Relaxed point defects in Sr3Sn2O7 (Cmcm)

Each is one defect in a periodic cell, named by the atoms that it adds and removes. Nearby atoms may have rearranged, and its site needn't be the most stable one. Unless it was free, the lattice is the bulk crystal's, which may come from another functional.

Sn in place of one O atom (O55Sn17Sr24, charge +1, atomic moments summing to 0.6 μB), loosely relaxed in r2SCAN:
96
Lattice="0 -11.5955 0 10.2691 2.8989 -5.7226 10.2691 -2.8989 5.7226" pbc="T T T"
O 10.184 -4.835 -4.506
O 10.25 1.18 -4.433
Sn 8.21 -4.35 -4.288
Sn 12.266 1.418 -4.296
Sn 8.218 1.459 -4.288
Sr 10.293 -7.324 -4.216
Sr 10.153 -1.336 -4.151
Sn 11.983 -4.168 -4.13
O 12.39 -5.971 -3.022
O 12.302 -0.178 -3.014
O 8.08 -5.842 -2.925
O 8.081 -0.064 -2.916
O 8.578 -8.789 -2.795
O 8.532 -2.975 -2.775
O 12.071 -8.857 -2.736
O 11.576 -2.977 -2.592
Sr 3.915 -7.138 -1.97
O 6.25 -7.542 -1.704
O 4.1 -10.479 -1.57
O 14.239 -1.824 -1.617
O 16.524 -10.436 -1.5
Sr 6.439 -10.058 -1.494
Sr 14.133 -10.085 -1.465
Sn 8.234 -7.253 -1.466
Sr 16.72 -7.17 -1.501
O 16.526 -4.628 -1.471
Sr 6.413 -4.319 -1.465
O 6.217 -1.795 -1.472
Sr 3.851 -1.402 -1.54
Sr 16.67 -1.4 -1.485
Sr 10.249 -10.115 -1.374
O 14.308 -7.508 -1.42
Sn 12.259 -7.241 -1.444
O 10.238 -6.933 -1.426
O 4.008 -4.664 -1.368
Sn 8.228 -1.453 -1.395
Sn 12.22 -1.454 -1.413
Sr 14.11 -4.318 -1.329
Sr 10.141 -4.41 -1.212
O 10.217 -1.008 -1.245
O 2.533 -8.435 -0.181
O 2.237 -2.731 -0.164
O 7.893 -11.55 -0.056
O 12.612 -11.517 -0.133
O 18.204 -8.605 -0.087
O 12.445 -5.7 -0.098
O 8.025 -5.761 -0.028
O 18.268 -2.843 -0.019
O 18.747 -11.5 0.094
O 8.454 -8.66 0.058
O 12.007 -8.583 0.084
O 18.77 -5.716 0.096
O 8.48 -2.84 0.108
O 1.929 -11.426 0.176
O 1.488 -5.565 0.152
O 12.073 -2.781 0.16
Sn 4.173 -7.5 0.934
O 10.279 -10.532 1.258
Sr 16.745 -10.2 1.342
O 14.313 -9.822 1.321
Sr 14.102 -7.268 1.296
Sn 8.283 -10.223 1.429
Sn 12.265 -10.161 1.35
O 10.261 -4.704 1.396
Sr 3.853 -4.162 1.352
O 14.322 -4.106 1.401
Sr 14.096 -1.556 1.402
O 16.468 -1.152 1.448
Sr 10.364 -7.244 1.508
O 16.467 -6.946 1.504
Sn 12.278 -4.356 1.461
Sr 16.721 -4.423 1.461
Sn 8.244 -4.335 1.48
O 6.233 -4.044 1.545
Sr 6.493 -1.512 1.482
Sr 10.294 -1.475 1.519
Sr 3.872 -10.486 1.585
O 6.272 -10.006 1.642
Sr 6.93 -7.414 1.552
O 4.062 -1.385 1.561
O 12.464 -11.709 2.703
O 12.523 -5.938 2.733
O 8.252 -11.702 2.81
O 12.021 -8.818 2.929
O 8.589 -8.748 2.911
O 8.09 -5.787 2.897
O 12.026 -3.013 3.009
O 8.603 -2.941 2.957
O 10.27 -6.823 4.173
Sn 8.294 -13.033 4.326
Sn 12.383 -13.012 4.317
Sn 12.262 -7.251 4.307
Sr 10.275 -10.135 4.352
Sn 8.291 -7.229 4.354
Sr 10.269 -4.318 4.365
O 10.365 -12.676 4.462

Sn in place of one O atom (O55Sn17Sr24, charge +5, atomic moments summing to 0.6 μB), loosely relaxed in r2SCAN:
96
Lattice="0 -11.5955 0 10.2691 2.8989 -5.7226 10.2691 -2.8989 5.7226" pbc="T T T"
O 10.404 1.112 -4.61
O 10.181 -4.435 -4.418
Sn 8.141 -4.289 -4.266
Sn 12.213 -4.239 -4.334
Sn 8.331 1.467 -4.328
Sr 10.221 -7.11 -4.179
Sr 10.154 -1.461 -4.243
Sn 12.327 1.627 -4.209
O 7.969 -0.089 -2.972
O 12.576 0.011 -3.004
O 8.146 -5.825 -2.926
O 12.168 -5.776 -2.887
O 8.594 -8.79 -2.782
O 12.124 -2.942 -2.793
O 11.866 -8.731 -2.695
O 8.23 -2.923 -2.722
Sr 4.113 -2.108 -2.271
O 10.251 -1.118 -1.676
O 4.111 -10.763 -1.635
Sr 6.557 -9.986 -1.631
O 6.202 -7.457 -1.606
Sr 3.871 -7.122 -1.502
O 4.021 -4.531 -1.52
Sn 12.25 -1.374 -1.478
O 16.54 -10.432 -1.368
O 14.234 -7.425 -1.355
Sn 8.209 -7.237 -1.438
Sn 12.161 -7.216 -1.356
O 16.393 -4.46 -1.435
Sr 6.468 -4.375 -1.448
Sr 10.252 -4.323 -1.429
Sr 14.002 -4.146 -1.381
Sn 8.236 -1.385 -1.411
Sr 16.682 -1.379 -1.438
Sr 10.272 -10.124 -1.268
Sr 14.114 -10.092 -1.349
Sr 16.682 -7.181 -1.283
O 14.275 -1.594 -1.339
O 10.173 -6.909 -1.234
O 6.009 -1.394 -0.888
O 2.997 -1.966 -0.169
O 8.364 -11.487 -0.104
O 12.287 -11.495 -0.051
O 7.927 -5.742 -0.051
O 12.445 -5.659 -0.113
O 18.387 -2.813 -0.105
O 18.278 -8.601 -0.018
O 18.586 -5.706 0.024
Sn 4.522 -0.252 0.012
O 18.873 -11.49 0.099
O 8.257 -8.634 0.1
O 8.418 -2.78 0.063
O 11.936 -2.742 0.06
O 11.997 -8.593 0.173
O 1.863 -5.354 0.227
O 2.361 -10.936 0.405
O 5.95 -10.436 0.872
Sr 14.037 -7.417 1.236
Sr 16.697 -4.262 1.159
O 4.023 -7.161 1.343
O 10.203 -4.698 1.291
Sn 12.173 -4.307 1.349
O 14.226 -4.023 1.277
Sr 14.138 -1.454 1.28
Sn 8.155 -10.196 1.396
Sr 16.706 -10.234 1.396
O 14.281 -9.935 1.393
Sr 6.448 -7.156 1.417
Sr 10.171 -7.241 1.416
Sr 3.834 -4.343 1.404
Sn 8.239 -4.333 1.411
Sr 10.236 -1.391 1.408
O 16.552 -1.183 1.376
Sn 12.249 -10.178 1.488
O 16.381 -6.897 1.492
O 10.216 -10.371 1.606
O 6.218 -4.136 1.551
Sr 6.592 -1.649 1.728
O 4.182 -12.396 1.906
Sr 3.9 -9.696 2.006
O 12.323 -6.001 2.644
O 8.143 -5.837 2.795
O 12.638 -11.733 2.897
O 8.044 -11.592 2.877
O 8.074 -8.79 2.867
O 8.552 -2.893 2.912
O 11.866 -3.102 2.992
O 12.073 -8.973 3.108
Sn 12.296 -13.198 4.218
Sn 12.243 -7.317 4.187
Sn 8.167 -7.233 4.246
O 10.232 -7.048 4.231
Sr 10.128 -4.474 4.224
Sr 10.06 -10.089 4.285
Sn 8.303 -13.026 4.372
O 10.369 -12.616 4.492

Sn in place of one O atom (O55Sn17Sr24, charge -1, atomic moments summing to 0.5 μB), relaxed in r2SCAN:
96
Lattice="0 -11.5955 0 10.2691 2.8989 -5.7226 10.2691 -2.8989 5.7226" pbc="T T T"
Sr 10.293 -7.265 -4.444
Sr 10.25 -1.423 -4.426
Sn 8.21 -4.349 -4.287
Sn 12.123 -4.285 -4.327
Sn 8.235 1.438 -4.282
Sn 12.258 1.477 -4.299
O 10.191 -4.786 -4.18
O 10.256 1.103 -4.235
O 8.575 -8.558 -3.026
O 12.02 -8.518 -3.039
O 8.513 -2.727 -3.03
O 11.785 -2.68 -2.955
O 7.951 -5.62 -2.714
O 8.006 0.163 -2.698
O 12.442 0.235 -2.657
O 12.379 -5.638 -2.635
O 6.246 -7.62 -1.696
Sr 3.868 -7.114 -1.686
O 4.001 -4.56 -1.701
Sr 10.246 -10.114 -1.553
O 4.051 -10.476 -1.529
O 16.485 -10.465 -1.492
O 14.309 -7.521 -1.464
Sn 8.231 -7.235 -1.485
Sr 10.258 -4.37 -1.53
O 6.216 -1.774 -1.472
O 14.279 -1.697 -1.466
Sn 12.265 -7.238 -1.436
Sr 16.715 -7.186 -1.356
Sn 8.241 -1.464 -1.437
Sr 16.693 -1.457 -1.356
Sr 3.832 -1.421 -1.376
Sn 12.238 -1.438 -1.429
Sr 6.401 -10.094 -1.304
Sr 14.108 -10.05 -1.31
O 10.23 -6.93 -1.327
O 16.583 -4.683 -1.316
Sr 14.14 -4.345 -1.279
O 10.238 -1.009 -1.284
Sr 6.342 -4.341 -1.202
O 12.01 -8.854 -0.173
O 1.425 -5.896 -0.237
O 1.771 -0.199 -0.186
O 8.474 -8.814 -0.096
O 18.868 -5.963 -0.118
O 8.573 -3.032 -0.148
O 12.03 -3.043 -0.127
O 18.756 -0.167 -0.14
O 2.115 -8.932 0.148
O 18.306 -8.852 0.128
O 8.042 -5.887 0.082
O 8.012 -0.155 0.116
O 12.552 -0.151 0.14
O 12.465 -5.978 0.186
O 2.245 -3.051 0.163
O 18.328 -3.048 0.172
Sr 10.366 -7.22 1.339
O 16.479 -6.936 1.284
Sn 4.4 -6.793 1.298
Sr 10.284 -1.506 1.314
O 16.479 -1.182 1.343
O 10.291 -10.58 1.403
Sn 8.313 -10.241 1.431
Sn 12.281 -10.165 1.391
O 14.319 -9.849 1.373
Sn 12.281 -4.36 1.433
Sn 8.251 -4.324 1.426
O 14.315 -4.099 1.412
O 6.291 -3.833 1.414
O 4.04 -1.216 1.429
Sr 16.716 -10.249 1.456
O 6.293 -10 1.467
Sr 14.12 -7.284 1.498
O 10.259 -4.702 1.461
Sr 16.702 -4.426 1.517
Sr 14.105 -1.555 1.496
Sr 3.843 -10.144 1.561
Sr 7.018 -7.51 1.554
Sr 6.445 -1.388 1.555
Sr 3.946 -3.899 1.728
O 12.018 -8.583 2.681
O 8.575 -2.78 2.74
O 12.021 -2.764 2.705
O 8.685 -8.682 2.813
O 8.093 -11.508 3.012
O 12.471 -11.489 2.957
O 8.043 -5.701 2.973
O 12.431 -5.636 3.012
Sr 10.27 -4.297 4.15
Sr 10.252 -10.24 4.168
Sn 8.246 -13.08 4.299
Sn 12.302 -13.061 4.283
O 10.264 -12.773 4.341
Sn 12.262 -7.252 4.298
O 10.263 -6.765 4.288
Sn 8.312 -7.265 4.355

Sn in place of one Sr atom (O56Sn17Sr23, charge +2), relaxed in r2SCAN:
96
Lattice="0 -11.5955 0 10.2691 2.8989 -5.7226 10.2691 -2.8989 5.7226" pbc="T T T"
O 10.351 -4.808 -4.379
O 10.257 1.092 -4.414
Sn 8.274 -4.363 -4.3
Sn 12.346 -4.391 -4.295
Sn 8.23 1.451 -4.291
Sn 12.245 1.478 -4.252
Sr 10.26 -1.463 -4.186
Sr 10.2 -7.299 -4.12
O 12.843 -6.28 -3.23
O 8.059 -5.951 -3.02
O 8.029 -0.143 -3.005
O 12.599 -0.143 -3.037
O 8.529 -8.849 -2.698
O 11.993 -3.129 -2.687
O 8.562 -3.044 -2.74
O 11.922 -8.953 -2.606
Sr 3.865 -7.108 -1.567
Sr 6.443 -4.296 -1.554
Sr 3.855 -1.477 -1.632
Sr 6.411 -10.06 -1.535
Sr 16.588 -7.219 -1.525
O 10.292 -6.86 -1.523
Sr 14.136 -4.283 -1.525
Sr 16.681 -1.365 -1.535
O 10.268 -1.07 -1.518
O 16.483 -10.438 -1.361
Sr 14.101 -10.087 -1.44
O 6.224 -7.513 -1.397
Sn 12.309 -7.309 -1.417
Sn 8.247 -7.235 -1.434
O 4.033 -4.567 -1.4
O 6.229 -1.758 -1.394
O 14.298 -1.75 -1.355
Sn 12.282 -1.454 -1.449
Sn 8.243 -1.448 -1.449
Sr 10.235 -10.151 -1.268
O 16.474 -4.667 -1.317
Sr 10.232 -4.324 -1.272
O 4.029 -10.577 -1.064
O 14.28 -7.636 -1.131
O 18.303 -8.514 -0.176
O 12.443 -5.605 -0.247
O 12.459 -11.463 -0.13
O 7.962 -11.433 -0.123
O 2.542 -8.642 -0.084
O 8.047 -5.659 -0.131
O 2.266 -2.677 -0.139
O 18.283 -2.74 -0.148
O 18.789 -11.441 0.139
O 1.756 -5.682 0.132
O 18.84 -5.665 0.134
O 8.521 -2.742 0.132
O 8.437 -8.599 0.163
O 11.901 -8.556 0.199
O 11.986 -2.736 0.161
O 1.814 -11.256 0.315
Sn 3.74 -10.277 1.038
Sr 14.116 -1.507 1.229
Sr 16.685 -10.184 1.33
Sr 6.378 -7.342 1.342
Sr 3.848 -4.436 1.304
Sr 16.694 -4.431 1.336
Sr 6.366 -1.469 1.295
Sn 8.287 -10.186 1.437
O 5.699 -9.83 1.394
Sr 14.113 -7.321 1.368
O 10.246 -4.678 1.418
Sn 12.271 -4.356 1.402
Sn 8.215 -4.334 1.435
O 3.967 -12.308 1.531
O 10.269 -10.57 1.481
Sn 12.283 -10.156 1.452
O 14.3 -9.849 1.464
Sr 10.234 -7.214 1.538
O 16.515 -6.961 1.502
O 4.045 -6.842 1.549
O 14.291 -4.066 1.474
O 6.206 -3.991 1.476
Sr 10.261 -1.506 1.538
O 16.479 -1.137 1.514
O 7.878 -11.703 2.702
O 12.445 -5.953 2.69
O 7.992 -5.929 2.729
O 12.639 -11.757 2.754
O 8.342 -8.852 2.96
O 12.014 -8.857 3.033
O 8.533 -2.999 2.996
O 12.035 -3.065 3.063
O 10.269 -12.603 4.215
O 10.238 -6.93 4.217
Sn 8.231 -13.019 4.293
Sn 12.259 -13.036 4.272
Sn 8.199 -7.238 4.302
Sn 12.271 -7.232 4.295
Sr 10.205 -10.06 4.396
Sr 10.213 -4.39 4.358

Sn in place of one Sr atom (O56Sn17Sr23, charge +1, atomic moments summing to 0.8 μB), loosely relaxed in r2SCAN:
96
Lattice="0 -11.5955 0 10.2691 2.8989 -5.7226 10.2691 -2.8989 5.7226" pbc="T T T"
O 10.263 1.072 -4.396
O 10.267 -4.726 -4.316
Sn 8.237 -4.356 -4.29
Sn 12.298 -4.377 -4.311
Sn 8.24 1.446 -4.299
Sn 12.255 1.472 -4.26
Sr 10.24 -1.478 -4.199
Sr 10.241 -7.245 -4.143
O 12.586 -6.064 -3.107
O 8.015 -5.928 -2.983
O 8.016 -0.129 -2.997
O 12.621 -0.107 -3.007
O 8.527 -8.835 -2.724
O 12.015 -3.07 -2.719
O 8.522 -3.028 -2.739
O 11.97 -8.911 -2.644
Sr 14.101 -4.312 -1.554
Sr 3.847 -1.435 -1.58
Sr 6.457 -10.079 -1.523
Sr 16.631 -7.202 -1.491
Sr 3.844 -7.134 -1.52
O 10.262 -6.876 -1.492
Sr 6.426 -4.276 -1.519
Sn 12.281 -1.449 -1.455
Sr 16.678 -1.376 -1.535
O 10.276 -1.068 -1.544
O 16.47 -10.451 -1.381
Sr 14.088 -10.052 -1.428
O 6.218 -7.558 -1.386
Sn 12.289 -7.269 -1.433
Sn 8.237 -7.246 -1.428
O 16.463 -4.665 -1.375
O 4.029 -4.591 -1.382
O 14.299 -1.772 -1.366
O 6.227 -1.731 -1.373
Sn 8.254 -1.448 -1.449
Sr 10.248 -10.138 -1.269
Sr 10.25 -4.335 -1.31
O 14.283 -7.565 -1.205
O 4.047 -10.453 -1.033
O 2.16 -8.448 -0.244
O 12.452 -5.633 -0.171
O 8.062 -11.475 -0.125
O 12.465 -11.477 -0.125
O 18.272 -8.566 -0.127
O 8.021 -5.684 -0.114
O 18.266 -2.764 -0.139
O 2.267 -2.692 -0.128
O 18.791 -11.466 0.127
O 8.473 -8.603 0.14
O 18.788 -5.677 0.117
O 8.528 -2.775 0.115
O 11.982 -2.754 0.145
O 11.946 -8.577 0.159
O 1.727 -5.62 0.159
O 1.824 -11.305 0.281
Sn 3.937 -10.391 1.1
Sr 14.111 -1.519 1.223
Sr 6.383 -7.361 1.341
Sr 3.836 -4.454 1.32
Sr 16.683 -4.42 1.334
Sr 6.432 -1.517 1.331
Sn 8.237 -10.181 1.44
Sr 16.685 -10.216 1.357
O 6.071 -9.967 1.355
O 14.3 -9.852 1.442
Sr 14.09 -7.32 1.357
O 10.251 -4.695 1.444
Sn 8.223 -4.352 1.43
Sn 12.273 -4.343 1.425
O 4.043 -0.868 1.446
O 10.262 -10.543 1.479
Sn 12.278 -10.161 1.454
Sr 10.248 -7.246 1.527
O 4.032 -6.909 1.454
O 16.484 -6.944 1.494
O 6.203 -4.02 1.455
O 14.297 -4.048 1.495
Sr 10.257 -1.475 1.531
O 16.482 -1.151 1.499
O 12.62 -11.781 2.722
O 7.953 -11.72 2.736
O 7.976 -5.928 2.73
O 12.477 -5.921 2.73
O 8.405 -8.833 2.966
O 12.018 -8.835 3.018
O 8.501 -3.015 2.982
O 12.071 -3.035 3.067
O 10.24 -12.672 4.208
O 10.238 -6.888 4.224
Sn 8.221 -13.04 4.299
Sn 12.247 -13.004 4.311
Sn 8.207 -7.245 4.29
Sn 12.266 -7.225 4.304
Sr 10.244 -10.112 4.41
Sr 10.23 -4.363 4.359
